Relaxed surfaces of CaB2Rh3 (P6/mmm)

Miller indices refer to the conventional cell with roughly a = 5.6 Å, c = 2.9 Å. A slab's termination, or an adsorbate's site, needn't be the most stable one. Unless it was free, the lattice is the bulk crystal's, which may come from another functional.

A (10-11) slab (20 B, 10 Ca and 30 Rh atoms), relaxed in r2SCAN:
60
Lattice="6.2774 0 0 1.3523 9.9705 0 0 0 27.4838" pbc="T T F"
Rh 4.586 2.279 7.741
B 6.352 3.086 8.037
B 4.07 8.216 8.089
Ca 3.468 5.008 8.323
Ca 7.519 9.732 8.286
Rh 3.149 0.009 8.854
Rh 1.87 2.479 8.854
Rh 6.85 4.956 8.923
Rh 5.697 7.416 8.952
B 1.37 6.845 9.487
B 3.85 1.936 9.562
Rh 3.16 7.772 9.897
Rh 5.724 2.798 10.122
B 1.379 3.758 10.401
B 5.183 8.79 10.405
Ca 1.266 0.612 11.145
Ca 5.034 5.584 11.182
Rh 4.478 0.669 11.296
Rh 3.253 3.15 11.292
Rh 2.026 5.661 11.257
Rh 7.091 8.147 11.265
B 5.152 2.557 12.121
B 2.709 7.531 12.05
Rh 0.799 3.504 12.524
Rh 4.599 8.456 12.467
B 2.69 4.444 12.907
B 6.525 9.41 12.884
Ca 2.705 1.336 13.742
Rh 5.843 1.336 13.742
Rh 3.381 6.321 13.742
Ca 6.519 6.321 13.742
Rh 2.161 8.813 13.723
Rh 4.601 3.83 13.761
B 6.513 3.233 14.599
B 4.071 8.198 14.577
Rh 2.162 4.186 15.017
Rh 5.963 9.138 14.96
B 0.257 0.115 15.363
B 4.052 5.112 15.433
Rh 0.931 2.002 16.187
Rh 5.947 4.496 16.219
Rh 4.735 6.981 16.226
Rh 3.508 9.493 16.192
Ca 4.143 2.06 16.339
Ca 1.728 7.058 16.302
B 1.579 3.852 17.079
B 5.382 8.885 17.083
Rh 7.314 9.844 17.362
Rh 3.602 4.87 17.587
B 1.559 0.736 17.922
B 5.391 5.798 17.997
Rh 1.065 5.227 18.532
Rh 3.539 0.193 18.63
Rh 2.26 2.663 18.63
Rh 6.189 7.686 18.561
Ca 5.52 2.91 19.198
Ca 3.294 7.634 19.161
B 2.691 4.426 19.395
B 6.687 9.556 19.447
Rh 0.823 0.393 19.743

A (10-11) slab (10 B, 5 Ca and 15 Rh atoms), relaxed in r2SCAN with the first 12 atoms held:
30
Lattice="5.5603 0 0 2.7801 5.6282 0 0 0 27.0684" pbc="T T F"
Ca 5.56 1.508 11.249
Rh 4.17 4.322 11.249
Rh 6.95 4.322 11.249
B 2.78 0.135 12.08
Rh 2.78 2.262 12.496
B 2.78 4.39 12.911
Rh 1.39 0.202 13.742
Rh 4.17 0.202 13.742
Ca 5.56 3.017 13.742
B 2.78 1.643 14.573
Rh 2.78 3.771 14.988
B 5.56 0.27 15.404
Rh 5.56 5.106 7.704
B 2.78 1.428 8.019
Ca 2.78 5.453 8.393
Rh 1.393 2.776 8.829
Rh 4.167 2.776 8.829
B 5.56 4.276 9.534
Rh 2.78 0.758 10.081
B 2.78 2.909 10.357
Rh 1.384 1.699 16.203
Rh 4.177 1.699 16.203
Ca 5.56 4.664 16.282
B 2.78 3.131 17.044
Rh 2.78 5.401 17.564
B 5.56 1.753 17.993
Rh 4.2 3.279 18.526
Rh 6.921 3.279 18.526
Ca 2.78 0.658 19.089
B 2.78 4.389 19.378

A (10-10) slab (12 B, 6 Ca and 18 Rh atoms), relaxed in r2SCAN:
36
Lattice="5.5603 0 0 0 5.8271 0 0 0 29.4661" pbc="T T F"
Rh 2.78 4.361 7.656
Ca 0 5.734 7.839
B 2.78 5.818 9.016
B 2.78 2.951 9.113
Rh 1.429 1.471 9.888
Rh 4.131 1.471 9.888
Rh 1.388 4.357 9.992
Rh 4.173 4.357 9.992
B 0 0.015 10.712
B 0 2.911 10.68
Ca 2.78 0.01 12.302
Rh 0 1.464 12.303
Ca 2.78 2.919 12.352
Rh 0 4.38 12.355
B 0 0.005 13.923
B 0 2.922 13.925
Rh 1.387 1.464 14.719
Rh 4.174 1.464 14.719
Rh 1.394 4.377 14.747
Rh 4.167 4.377 14.747
B 2.78 0.009 15.541
B 2.78 2.919 15.543
Ca 0 0.006 17.114
Rh 2.78 1.467 17.111
Ca 0 2.924 17.164
Rh 2.78 4.377 17.163
B 2.78 2.928 18.754
B 2.78 5.824 18.786
Rh 1.392 1.444 19.474
Rh 4.168 1.444 19.474
Rh 1.351 4.384 19.578
Rh 4.21 4.384 19.578
B 0 0.037 20.353
B 0 2.905 20.45
Ca 2.78 2.82 21.627
Rh 0 1.447 21.81

A (20-21) slab (24 B, 12 Ca and 36 Rh atoms), relaxed in r2SCAN:
72
Lattice="5.5603 0 0 0 15.1185 0 0 0 26.1558" pbc="T T F"
Ca 0 14.501 7.448
B 2.78 3.347 8.234
B 0 10.859 8.194
Rh 2.78 1.313 8.498
Rh 1.414 4.97 8.603
Rh 4.146 4.97 8.603
Rh 0 8.829 8.59
Rh 1.413 12.409 8.573
Rh 4.147 12.409 8.573
B 2.78 14.104 8.612
B 0 6.52 8.843
Ca 2.78 9.421 8.901
Ca 0 2.22 9.239
B 0 13.067 9.945
B 2.78 5.548 10.008
Rh 1.392 14.733 10.218
Rh 4.168 14.733 10.218
Rh 2.78 3.387 10.371
Rh 1.384 7.16 10.351
Rh 4.177 7.16 10.351
Rh 0 10.905 10.369
B 2.78 1.245 10.537
B 0 8.788 10.61
Ca 0 4.479 11.245
Ca 2.78 11.854 11.169
B 0 0.203 11.77
B 2.78 7.756 11.875
Rh 1.39 1.832 12.13
Rh 4.17 1.832 12.13
Rh 0 13.186 12.088
Rh 2.78 5.631 12.205
Rh 1.388 9.362 12.189
Rh 4.172 9.362 12.189
B 2.78 3.474 12.503
B 0 11.025 12.473
Ca 2.78 14.275 12.991
Ca 0 6.76 13.164
B 0 2.442 13.653
B 2.78 10.01 13.683
Rh 0 0.285 13.951
Rh 1.39 4.085 14.026
Rh 4.17 4.085 14.026
Rh 1.392 11.673 13.967
Rh 4.169 11.673 13.967
Rh 2.78 7.848 14.068
B 0 13.279 14.281
B 2.78 5.713 14.386
Ca 2.78 1.438 14.911
Ca 0 9.181 14.986
B 2.78 12.246 15.546
B 0 4.671 15.619
Rh 0 2.529 15.785
Rh 2.78 10.129 15.787
Rh 1.397 13.874 15.805
Rh 4.164 13.874 15.805
Rh 1.388 6.301 15.938
Rh 4.172 6.301 15.938
B 0 0.369 16.148
B 2.78 7.968 16.21
Ca 2.78 3.696 16.917
Ca 0 11.614 17.255
B 2.78 14.514 17.313
B 0 6.93 17.543
Rh 1.366 0.946 17.553
Rh 4.194 0.946 17.553
Rh 1.367 8.625 17.583
Rh 4.193 8.625 17.583
Rh 2.78 12.205 17.566
Rh 0 4.603 17.658
B 0 2.57 17.921
B 2.78 10.176 17.961
Ca 2.78 6.534 18.708

A (11-21) slab (24 B, 12 Ca and 36 Rh atoms), relaxed in r2SCAN:
72
Lattice="8.0543 0 0 0 9.6307 0 0 0 27.0882" pbc="T T F"
Rh 1.068 0 7.694
Ca 5.624 0 8.19
Ca 1.392 4.815 8.292
B 1.941 1.584 8.532
B 5.993 3.08 8.53
B 5.993 6.551 8.53
B 1.941 8.047 8.532
Rh 7.95 2.351 8.63
Rh 7.95 7.28 8.63
Rh 4.071 2.424 8.676
Rh 4.071 7.207 8.676
Rh 6.842 4.815 9.416
Rh 3.009 0 9.582
Ca 3.896 4.815 10.439
Ca 7.932 0 10.473
B 4.047 1.612 10.534
Rh 2.023 2.44 10.512
B 0.012 3.213 10.481
B 0.012 6.418 10.481
Rh 2.023 7.191 10.512
B 4.047 8.019 10.534
Rh 6.046 2.443 10.604
Rh 6.046 7.188 10.604
Rh 1.036 4.815 11.524
Rh 5.085 0 11.567
Ca 2.095 0 12.512
B 6.147 1.594 12.549
Rh 0.105 2.418 12.536
Rh 4.113 2.412 12.548
B 2.101 3.203 12.544
Ca 6.111 4.815 12.505
B 2.101 6.428 12.544
Rh 0.105 7.212 12.536
Rh 4.113 7.219 12.548
B 6.147 8.036 12.549
Rh 3.152 4.815 13.531
Rh 7.199 0 13.558
B 0.196 1.612 14.545
Rh 6.238 2.403 14.54
B 4.204 3.221 14.539
B 4.204 6.41 14.539
Rh 6.238 7.227 14.54
B 0.196 8.018 14.545
Ca 4.24 0 14.584
Rh 2.192 2.397 14.552
Ca 0.201 4.815 14.577
Rh 2.192 7.234 14.552
Rh 5.266 4.815 15.521
Rh 1.26 0 15.565
Rh 4.304 2.373 16.484
Rh 4.304 7.258 16.484
Ca 6.455 0 16.649
B 2.284 1.602 16.607
Rh 0.273 2.376 16.576
B 6.303 3.204 16.554
Ca 2.418 4.815 16.616
B 6.303 6.427 16.554
Rh 0.273 7.255 16.576
B 2.284 8.029 16.607
Rh 7.342 4.815 17.507
Rh 3.509 0 17.672
Rh 6.28 2.391 18.412
Rh 6.28 7.239 18.412
Rh 2.401 2.465 18.458
Rh 2.401 7.166 18.458
B 4.358 1.735 18.558
B 0.355 3.232 18.556
B 0.355 6.399 18.556
B 4.358 7.896 18.558
Ca 0.904 0 18.796
Ca 4.727 4.815 18.898
Rh 1.229 4.815 19.394

A (30-31) slab (32 B, 16 Ca and 48 Rh atoms), relaxed in r2SCAN:
96
Lattice="10.3593 0 0 -2.9845 10.7126 0 0 0 26.2671" pbc="T T F"
Rh 8.254 2.297 7.563
Ca 8.261 5.209 8.127
Ca 6.78 10.523 8.133
B 6.411 1.779 8.172
B 2.553 3.447 8.265
B 0.962 9.076 8.307
Rh 5.245 0.023 8.361
Rh 4.52 2.692 8.359
Rh 3.731 5.293 8.37
Rh 2.933 8.103 8.376
B 4.644 7.07 8.57
Rh 0.68 3.084 8.919
Rh -0.84 8.421 8.994
B 8.985 2.495 9.4
Ca 2.366 0.677 9.474
Ca 0.869 5.998 9.499
B 7.431 7.845 9.535
B 4.982 4.234 9.6
B 3.455 9.66 9.605
Rh 7.62 0.708 9.715
Rh 6.9 3.333 9.713
Rh 6.153 6.103 9.662
Rh 5.429 8.673 9.668
Rh 2.975 3.69 10.388
Rh 1.464 9.086 10.403
B 0.99 3.161 10.944
Rh -0.268 1.381 10.977
Rh -1.009 4.035 10.99
B 7.389 4.916 11.029
Rh -1.777 6.708 10.989
B -0.514 8.516 10.992
Rh -2.527 9.407 10.978
B 5.878 10.324 11.032
Ca 4.851 1.349 11.065
Ca 3.34 6.704 11.082
Rh 5.424 4.391 11.761
Rh 3.92 9.757 11.772
B 0.955 0.279 12.386
Rh 2.184 2.049 12.42
B 3.445 3.836 12.449
Rh 1.448 4.73 12.407
B -0.526 5.612 12.385
Rh 0.685 7.406 12.416
Rh -0.071 10.084 12.428
Ca 7.349 2.05 12.479
Ca 5.863 7.403 12.464
B 1.937 9.208 12.466
Rh 7.859 5.07 13.14
Rh 6.365 10.436 13.127
B 3.404 0.958 13.818
Ca -0.501 2.744 13.789
Rh 4.665 2.745 13.847
Rh 3.935 5.422 13.839
B 1.928 6.299 13.801
Ca -1.999 8.104 13.803
Rh 5.4 0.064 13.86
B 5.894 4.515 13.881
Rh 3.179 8.1 13.852
B 4.39 9.894 13.882
Rh 1.424 0.403 14.506
Rh -0.056 5.75 14.495
Ca 1.997 3.445 15.203
B 8.345 5.182 15.235
Ca 0.524 8.802 15.185
B 6.834 10.591 15.238
Rh 7.858 0.759 15.277
B 5.859 1.633 15.323
Rh 7.117 3.413 15.29
Rh 6.391 6.099 15.289
B 4.378 6.991 15.275
Rh 5.642 8.798 15.278
Rh 3.874 1.104 15.879
Rh 2.4 6.42 15.864
Rh -0.052 1.461 16.554
Rh -0.772 4.086 16.552
Rh -1.564 6.833 16.599
Rh -2.289 9.404 16.605
B 1.866 0.56 16.668
B 0.409 5.847 16.662
B 6.793 7.662 16.732
Ca 4.483 4.117 16.794
Ca 2.995 9.509 16.768
B 8.223 2.299 16.867
Rh 6.168 1.71 17.349
Rh 4.704 7.086 17.273
B -0.78 8.437 17.697
Rh 2.329 2.102 17.908
Rh 1.604 4.771 17.906
Rh 0.932 7.404 17.891
Rh 0.134 10.213 17.897
B 4.296 1.347 18.002
B 2.902 6.431 17.96
B 0.438 3.015 18.095
Ca 7.444 4.983 18.134
Ca 5.963 10.298 18.14
Rh 8.954 2.497 18.704

A (21-31) slab (28 B, 14 Ca and 42 Rh atoms), relaxed in r2SCAN:
84
Lattice="8.0543 0 0 -0.3772 12.5491 0 0 0 25.8252" pbc="T T F"
Rh 0.795 1.926 7.639
B 7.789 3.573 7.83
Ca 5.453 1.465 8.097
B -0.266 10.715 8.088
Ca 5.26 7.827 8.164
Rh 1.91 4.303 8.402
Rh 6.013 4.366 8.395
Rh 1.706 10.566 8.351
Rh 5.819 10.753 8.418
B 3.668 11.352 8.748
B 3.816 5.014 8.803
Rh 2.962 0.543 9.18
Rh 2.823 6.853 9.188
B 1.931 2.434 9.25
B 1.774 8.772 9.277
Ca 7.796 6.331 9.721
Rh -0.234 9.326 9.757
Rh 3.758 9.432 9.847
Ca 7.946 0.199 9.854
Rh 3.932 3.134 9.86
Rh -0.067 3.163 9.921
B 5.961 3.744 10.336
B 5.785 9.989 10.28
Rh 4.924 5.626 10.593
Rh 4.713 11.916 10.612
B 4.017 1.195 10.835
B 3.852 7.482 10.833
Rh 5.869 8.106 11.349
Ca 1.675 11.248 11.33
Rh 2.019 1.884 11.42
Rh 6.027 1.863 11.403
Ca 1.876 5.004 11.394
Rh 1.809 8.116 11.369
B -0.177 8.735 11.841
B -0.007 2.472 11.933
Rh 6.822 10.595 12.099
Rh 7.007 4.345 12.167
B 5.943 6.219 12.403
B 5.754 12.482 12.386
Rh 0.094 0.558 12.913
Rh 4.121 0.558 12.913
Ca 4.032 3.697 12.925
Rh -0.094 6.833 12.913
Rh 3.933 6.833 12.913
Ca 3.833 9.968 12.9
B 2.111 1.183 13.439
B 1.922 7.446 13.422
Rh 1.044 3.071 13.726
Rh 0.859 9.32 13.658
B -0.182 11.194 13.892
B -0.012 4.931 13.985
Ca 5.99 8.661 14.431
Rh 1.839 11.803 14.422
Rh 5.847 11.782 14.406
Ca 6.19 2.418 14.496
Rh 6.057 5.549 14.456
Rh 1.996 5.559 14.476
B 4.013 6.184 14.993
B 3.848 12.471 14.99
Rh 3.153 1.75 15.213
Rh 2.942 8.04 15.232
B 2.08 3.676 15.546
B 1.905 9.922 15.49
Rh -0.122 10.503 15.905
Ca 0.297 0.918 15.971
Rh 4.108 4.233 15.979
Rh 3.934 10.532 15.965
Rh 0.046 4.339 16.068
Ca 0.07 7.335 16.104
B 6.092 4.894 16.548
Rh 5.28 0.573 16.645
Rh 5.043 6.812 16.637
B 5.935 11.231 16.575
B 4.05 8.651 17.023
B 4.198 2.313 17.077
Rh 2.046 2.913 17.407
Rh 1.852 9.299 17.43
Rh 5.956 9.363 17.424
Rh 6.159 3.1 17.474
B 0.077 2.951 17.737
Ca 2.605 5.839 17.661
Ca 2.412 12.2 17.728
B 0.076 10.093 17.995
Rh 7.071 11.74 18.187

A (21-30) slab (24 B, 12 Ca and 36 Rh atoms), relaxed in r2SCAN:
72
Lattice="5.8271 0 0 0 14.7112 0 0 0 25.9402" pbc="T T F"
Rh 4.374 2.092 7.676
Ca 2.93 9.573 7.782
Rh 1.445 12.23 8.439
Rh 4.38 12.24 8.443
Rh 1.456 4.657 8.503
Rh 4.37 4.725 8.497
B 0.003 6.151 8.497
B 2.912 6.152 8.521
B 2.936 3.026 8.711
B 5.807 3.027 8.712
Rh 1.451 7.366 9.254
Rh 4.379 7.379 9.283
Ca 2.92 14.678 9.479
Ca 5.816 14.698 9.516
B 2.912 11.716 9.734
B 0 11.676 9.753
Rh 1.458 2.537 10.171
Rh 1.433 10.037 10.2
Rh 4.397 10.042 10.205
Rh 4.369 2.545 10.3
B 0 8.53 10.504
B 2.914 8.541 10.515
Ca 0.001 5.231 11.169
Ca 2.913 5.245 11.17
Rh 1.457 12.601 11.191
Rh 4.369 12.599 11.199
B 0.005 2.059 11.788
B 2.909 2.059 11.788
Rh 1.46 7.93 12.007
Rh 4.366 7.928 12.022
Rh 1.459 0.511 12.129
Rh 4.368 0.5 12.159
B 2.914 13.601 12.396
B 5.826 13.605 12.395
Ca 2.913 10.507 12.929
Rh 1.457 3.146 12.953
Rh 4.37 3.159 12.987
Ca 0 10.509 13.012
B 0 7.415 13.544
B 2.913 7.411 13.545
Rh 1.454 5.805 13.781
Rh 4.373 5.794 13.812
Rh 1.453 13.088 13.918
Rh 4.374 13.086 13.933
B 2.918 4.246 14.152
B 5.822 4.246 14.153
Rh 1.456 8.417 14.742
Rh 4.37 8.415 14.75
Ca 0 1.06 14.77
Ca 2.914 1.074 14.771
B 0.001 12.475 15.425
B 2.914 12.486 15.436
Rh 1.456 3.76 15.64
Rh 1.483 10.974 15.735
Rh 4.346 10.979 15.74
Rh 4.372 3.767 15.769
B 2.913 9.34 16.187
B 5.826 9.3 16.206
Ca 2.903 6.318 16.424
Ca 0.007 6.338 16.462
Rh 1.465 13.637 16.657
Rh 4.364 13.65 16.687
B 0.022 3.279 17.229
B 2.894 3.278 17.228
B 2.916 0.154 17.443
B 5.825 0.153 17.419
Rh 1.456 1.58 17.443
Rh 4.369 1.648 17.437
Rh 1.466 8.776 17.497
Rh 4.358 8.786 17.502
Ca 0.017 11.443 18.158
Rh 1.46 4.213 18.264

A (10-10) slab (24 B, 12 Ca and 36 Rh atoms), relaxed in r2SCAN:
72
Lattice="6.2774 0 0 0.8683 10.3229 0 0 0 29.4661" pbc="T T F"
Rh 3.281 0.018 7.588
Rh 1.658 2.571 7.586
Ca 4.743 2.83 7.743
Ca 1.059 10.085 7.742
B 2.465 1.294 8.898
B 1.109 3.851 9.046
B 4.689 9.055 9.046
B 6.039 6.453 9.6
Rh 5.517 4.515 9.925
Rh 1.668 5.768 9.874
Rh 4.13 7.136 9.88
Rh 6.557 8.392 9.919
Rh 4.382 0.639 9.972
Rh 0.549 1.946 9.97
Rh 2.993 3.26 9.969
Rh 2.806 9.647 9.965
B 0.022 0.032 10.722
B 4.909 2.552 10.722
B 3.573 5.155 10.664
B 2.224 7.752 10.662
Ca 2.462 1.289 12.327
Ca 1.121 3.883 12.321
Rh 4.255 3.875 12.335
Rh 2.893 6.45 12.302
Rh 1.54 9.029 12.328
Ca 4.68 9.025 12.318
Rh 5.604 1.292 12.351
Ca 6.032 6.45 12.387
B 4.929 2.585 13.933
B 3.571 5.165 13.909
B 2.221 7.739 13.91
B 7.142 10.318 13.93
Rh 4.37 0.645 14.733
Rh 0.557 1.942 14.738
Rh 3.018 3.23 14.734
Rh 5.486 4.514 14.741
Rh 1.665 5.807 14.733
Rh 4.123 7.099 14.725
Rh 6.59 8.383 14.732
Rh 2.774 9.672 14.728
B 2.466 1.295 15.536
B 4.68 9.029 15.533
B 1.11 3.874 15.556
B 6.037 6.448 15.557
Ca 0.001 0.001 17.14
Rh 1.791 2.584 17.138
Ca 4.928 2.588 17.148
Ca 3.577 5.163 17.079
Ca 2.21 7.731 17.145
Rh 5.353 7.738 17.131
Rh 4.004 10.321 17.115
Rh 0.438 5.163 17.164
B 2.44 1.258 18.745
B 4.699 9.061 18.744
B 1.107 3.861 18.804
B 6.035 6.459 18.802
Rh 4.358 0.651 19.494
Rh 0.525 1.967 19.501
Rh 3.051 3.221 19.547
Rh 4.091 7.098 19.541
Rh 6.615 8.353 19.497
Rh 2.782 9.667 19.496
Rh 5.478 4.477 19.586
Rh 1.663 5.845 19.592
B 3.57 5.16 19.867
B 4.92 2.558 20.42
B 2.222 7.762 20.42
B 7.143 10.32 20.568
Ca 2.272 1.528 21.724
Ca 4.866 8.783 21.723
Rh 5.459 1.272 21.878
Rh 1.673 9.042 21.88

A (20-21) slab (16 B, 8 Ca and 24 Rh atoms), relaxed in r2SCAN:
48
Lattice="8.0543 0 0 -3.8386 10.4371 0 0 0 22.4439" pbc="T T F"
Ca 3.715 10.254 7.505
B 2.172 3.759 8.229
B 0.231 8.975 8.202
Rh 0.301 2.967 8.544
Rh -1.689 8.368 8.535
Rh 5.054 0.398 8.59
Rh 4.146 3.007 8.591
Rh 3.157 5.594 8.567
Rh 2.157 8.189 8.567
B 4.189 7.477 8.724
B 6.15 2.251 8.751
Ca -0.131 5.859 8.917
Ca 2.065 0.777 9.414
B 4.241 4.53 9.931
B 2.292 9.724 9.949
Rh 5.289 6.413 10.22
Rh 7.225 1.161 10.287
Rh 6.283 3.771 10.257
Rh 4.318 9.005 10.252
Rh 2.188 3.753 10.384
Rh 0.27 9 10.375
B 0.207 3.023 10.605
B -1.725 8.267 10.58
Ca 2.171 6.686 11.137
Ca 4.341 1.634 11.307
B -1.749 5.296 11.839
B 0.183 0.052 11.864
Rh 4.324 4.566 12.06
Rh 2.403 9.756 12.069
Rh 1.223 1.907 12.224
Rh 0.23 4.548 12.187
Rh -0.712 7.159 12.157
Rh -1.644 9.752 12.192
B 2.271 3.789 12.513
B 0.381 9.033 12.495
Ca 4.448 7.542 13.03
Ca 6.643 2.46 13.527
B 2.323 0.843 13.72
B 0.362 6.069 13.693
Rh 4.356 0.131 13.877
Rh 3.355 2.725 13.877
Rh 2.366 5.312 13.853
Rh -1.843 5.352 13.9
Rh 1.458 7.921 13.854
Rh -3.692 10.389 13.908
B 4.34 4.561 14.215
B 2.443 9.782 14.242
Ca -1.042 8.503 14.939

A (20-21) slab with CO added as an adsorbate (16 B, 1 C, 8 Ca, 1 O and 24 Rh atoms), relaxed in r2SCAN with the first 25 atoms held:
50
Lattice="8.0543 0 0 -3.8386 10.4371 0 0 0 22.4439" pbc="T T F"
Ca 3.715 10.254 6.255
B 2.172 3.759 6.979
B 0.231 8.975 6.952
Rh 5.054 0.398 7.34
Rh 0.301 2.967 7.294
Rh 4.146 3.007 7.341
Rh 3.157 5.594 7.317
Rh 2.157 8.189 7.317
Rh -1.689 8.368 7.285
B 6.15 2.251 7.501
B 4.189 7.477 7.474
Ca -0.131 5.859 7.667
Ca 2.065 0.777 8.164
B 4.241 4.53 8.681
B 2.292 9.724 8.699
Rh 7.225 1.161 9.037
Rh 6.283 3.771 9.007
Rh 5.289 6.413 8.97
Rh 4.318 9.005 9.002
Rh 2.188 3.753 9.134
Rh 0.27 9 9.125
B -1.725 8.267 9.33
B 0.207 3.023 9.355
Ca 2.171 6.686 9.887
Ca 4.341 1.634 10.057
B 0.18 0.045 10.615
B -1.746 5.302 10.56
Rh 4.375 4.573 10.848
Rh 2.404 9.767 10.81
Rh 0.178 4.539 10.928
Rh -0.736 7.14 10.907
Rh 1.185 1.906 10.97
Rh -1.65 9.746 10.957
B 0.369 9.035 11.243
B 2.253 3.779 11.25
Ca 4.447 7.555 11.819
Ca 6.624 2.475 12.407
B 0.421 6.084 12.372
B 2.316 0.847 12.463
Rh 4.358 0.138 12.613
Rh 3.307 2.721 12.619
Rh 2.352 5.283 12.576
Rh 1.462 7.934 12.578
Rh -3.707 10.396 12.662
Rh -1.86 5.399 12.815
B 4.339 4.535 12.971
B 2.433 9.805 12.992
Ca -0.993 8.532 13.801
C -1.587 5.97 14.543
O -1.407 6.637 15.498

A (20-21) slab (16 B, 8 Ca and 24 Rh atoms), relaxed in HSE06+D4 with the first 25 atoms held:
48
Lattice="8.0543 0 0 -3.8386 10.4371 0 0 0 22.4439" pbc="T T F"
Ca 3.715 10.254 6.255
B 2.172 3.759 6.979
B 0.231 8.975 6.952
Rh 5.054 0.398 7.34
Rh 0.301 2.967 7.294
Rh 4.146 3.007 7.341
Rh 3.157 5.594 7.317
Rh 2.157 8.189 7.317
Rh -1.689 8.368 7.285
B 6.15 2.251 7.501
B 4.189 7.477 7.474
Ca -0.131 5.859 7.667
Ca 2.065 0.777 8.164
B 4.241 4.53 8.681
B 2.292 9.724 8.699
Rh 7.225 1.161 9.037
Rh 6.283 3.771 9.007
Rh 5.289 6.413 8.97
Rh 4.318 9.005 9.002
Rh 2.188 3.753 9.134
Rh 0.27 9 9.125
B -1.725 8.267 9.33
B 0.207 3.023 9.355
Ca 2.171 6.686 9.887
Ca 4.341 1.634 10.057
B 0.172 0.049 10.584
B -1.752 5.293 10.552
Rh 4.321 4.569 10.77
Rh 2.395 9.757 10.781
Rh 1.211 1.899 10.924
Rh 0.224 4.549 10.887
Rh -0.725 7.154 10.869
Rh -1.663 9.742 10.909
B 2.257 3.787 11.223
B 0.367 9.024 11.198
Ca 4.441 7.536 11.725
Ca 6.665 2.466 12.187
B 2.349 0.863 12.34
B 0.373 6.063 12.33
Rh 2.35 5.299 12.546
Rh 1.431 7.914 12.54
Rh 4.331 0.1 12.567
Rh 3.335 2.729 12.56
Rh -1.863 5.34 12.598
Rh -3.725 10.377 12.612
B 4.328 4.573 12.87
B 2.434 9.749 12.895
Ca -1.07 8.468 13.608

A (20-21) slab with CO added as an adsorbate (16 B, 1 C, 8 Ca, 1 O and 24 Rh atoms), relaxed in HSE06+D4 with the first 25 atoms held:
50
Lattice="8.0543 0 0 -3.8386 10.4371 0 0 0 22.4439" pbc="T T F"
Ca 3.715 10.254 6.255
B 2.172 3.759 6.979
B 0.231 8.975 6.952
Rh 5.054 0.398 7.34
Rh 0.301 2.967 7.294
Rh 4.146 3.007 7.341
Rh 3.157 5.594 7.317
Rh 2.157 8.189 7.317
Rh -1.689 8.368 7.285
B 6.15 2.251 7.501
B 4.189 7.477 7.474
Ca -0.131 5.859 7.667
Ca 2.065 0.777 8.164
B 4.241 4.53 8.681
B 2.292 9.724 8.699
Rh 7.225 1.161 9.037
Rh 6.283 3.771 9.007
Rh 5.289 6.413 8.97
Rh 4.318 9.005 9.002
Rh 2.188 3.753 9.134
Rh 0.27 9 9.125
B -1.725 8.267 9.33
B 0.207 3.023 9.355
Ca 2.171 6.686 9.887
Ca 4.341 1.634 10.057
B -1.753 5.294 10.522
B 0.167 0.042 10.589
Rh 4.362 4.578 10.81
Rh 2.398 9.764 10.774
Rh 1.18 1.894 10.922
Rh 0.176 4.539 10.874
Rh -0.746 7.131 10.861
Rh -1.672 9.733 10.922
B 2.231 3.779 11.213
B 0.352 9.018 11.195
Ca 4.441 7.541 11.765
B 2.353 0.872 12.324
Ca 6.641 2.479 12.276
B 0.409 6.069 12.286
Rh 2.329 5.274 12.519
Rh 1.436 7.92 12.513
Rh 4.336 0.103 12.551
Rh 3.292 2.731 12.553
Rh -3.744 10.382 12.618
Rh -1.863 5.38 12.74
B 4.322 4.576 12.884
B 2.423 9.777 12.9
Ca -1.024 8.49 13.693
C -1.597 5.931 14.468
O -1.423 6.589 15.42
